Relaxed crystal structures

BiCu2O4 (C2/c), relaxed in r2SCAN+U:
{"group": "I2/a", "cell": {"a": 5.809, "b": 9.72, "c": 5.755, "beta": 92.5}, "sites": [["Bi", "4e", 0.25, 0.6246, 0], ["Cu", "4a", 0, 0, 0], ["Cu", "4d", 0.25, 0.25, 0.25], ["O", "8f", 0.0966, 0.072, 0.2846], ["O", "8f", 0.9727, 0.1731, 0.8684]]}

LuCu2O4 (C2/c), relaxed in r2SCAN+U:
{"group": "I2/a", "cell": {"a": 5.618, "b": 9.493, "c": 5.536, "beta": 92.53}, "sites": [["Lu", "4e", 0.25, 0.6252, 0], ["Cu", "4a", 0, 0, 0], ["Cu", "4d", 0.25, 0.25, 0.25], ["O", "8f", 0.0922, 0.0699, 0.2982], ["O", "8f", 0.9552, 0.1763, 0.861]]}

HoCuO3 (Pnma), relaxed in r2SCAN+U:
{"group": "Pnma", "cell": {"a": 6.217, "b": 6.921, "c": 5.16}, "sites": [["Ho", "4c", 0.1057, 0.25, 0.975], ["Cu", "4b", 0, 0, 0.5], ["O", "4c", 0.4527, 0.25, 0.1244], ["O", "8d", 0.3462, 0.0508, 0.7048]]}

Cu3Mg2TaO6 (C2/m), relaxed in r2SCAN+U:
{"group": "C2/m", "cell": {"a": 5.336, "b": 9.231, "c": 6.025, "beta": 107.19}, "sites": [["Ta", "2a", 0, 0, 0], ["Mg", "4g", 0, 0.3334, 0], ["Cu", "2d", 0.5, 0, 0.5], ["Cu", "4h", 0, 0.1664, 0.5], ["O", "4i", 0.3792, 0, 0.1791], ["O", "8j", 0.9002, 0.1601, 0.1792]]}
